Relaxed crystal structures

VO2 (Pca21), relaxed in PBE+U:
{"group": "Pca2_1", "cell": {"a": 5.415, "b": 4.511, "c": 4.95}, "sites": [["V", "4a", 0.0834, 0.2488, 0], ["O", "4a", 0.1128, 0.4794, 0.3488], ["O", "4a", 0.1317, 0.0282, 0.6713]]}
